Relaxed structures: ZrNI on Sb2Te3

In the stack, the two sheets are strained by up to about 3% to share a cell.

The stack (I8N8Sb6Te9Zr8), relaxed in r2SCAN+rVV10:
39
Lattice="7.4192 0 0 -3.7096 6.4252 0 0 0 32.0781" pbc="T T F"
Te 0 0 7.009
Te 3.71 2.141 7.009
Te 0 4.283 7.008
Sb 2.473 0 8.702
Sb -1.237 2.141 8.702
Sb 2.473 4.283 8.702
Te 4.947 0.001 10.691
Te 1.237 2.14 10.691
Te 4.944 4.284 10.692
Sb 3.709 2.142 12.677
Sb 0 4.283 12.681
Sb -3.709 6.424 12.678
Te -1.233 2.151 14.37
Te 2.467 4.283 14.379
Te -1.234 6.417 14.376
I 2.163 1.248 18.116
I 5.872 1.233 18.124
I 0.308 4.453 18.103
I 4.026 4.454 18.11
Zr 0.31 2.312 20.322
Zr 4.02 2.312 20.323
Zr -1.545 5.525 20.321
Zr 2.165 5.525 20.322
N 0.311 0.17 20.729
N 4.019 0.169 20.729
N -1.544 3.383 20.728
N 2.165 3.384 20.728
N 0.31 2.311 22.471
N 4.02 2.311 22.471
N -1.545 5.524 22.471
N 2.165 5.525 22.471
Zr 0.31 0.17 22.88
Zr 4.019 0.17 22.88
Zr -1.545 3.383 22.879
Zr 2.164 3.383 22.879
I 2.165 1.241 25.087
I 5.874 1.241 25.087
I 0.31 4.453 25.087
I 4.019 4.453 25.087
